Relaxed structures from a DFT study of gaseous SiH3(nPr); name: propylsilane

They can include metastable forms and fragments. An ion may have rearranged or come apart. Learned potentials proposed many of the starting structures.

The neutral form of SiH3(nPr) (3 C, 10 H and 1 Si atoms, singlet), relaxed in ωB97X-D3(BJ):
14
pbc="F F F"
Si 0.871 1.126 -1.633
H -0.318 1.907 -2.074
H 1.598 0.651 -2.841
H 1.767 2.039 -0.871
C -0.846 -1.056 1.583
C -0.415 0.119 0.705
C 0.342 -0.314 -0.558
H -1.511 -1.74 1.029
H 0.027 -1.642 1.916
H -1.386 -0.715 2.48
H -1.303 0.708 0.416
H 0.219 0.805 1.295
H -0.286 -0.992 -1.164
H 1.24 -0.895 -0.283

The cation of SiH3(nPr) (3 C, 10 H and 1 Si atoms, charge +1, doublet), relaxed in ωB97X-D3(BJ):
14
pbc="F F F"
Si 1.58 0.813 -0.776
H 0.527 1.593 -1.448
H 2.617 0.219 -1.638
H 2.017 1.301 0.544
C -1.636 0.345 0.391
C -0.465 -0.548 0.778
C 0.501 -0.943 -0.267
H -1.313 1.393 0.28
H -2.101 0.02 -0.552
H -2.403 0.328 1.177
H 0.034 -0.237 1.712
H -0.855 -1.577 1.04
H 0.12 -1.168 -1.277
H 1.377 -1.54 0.037
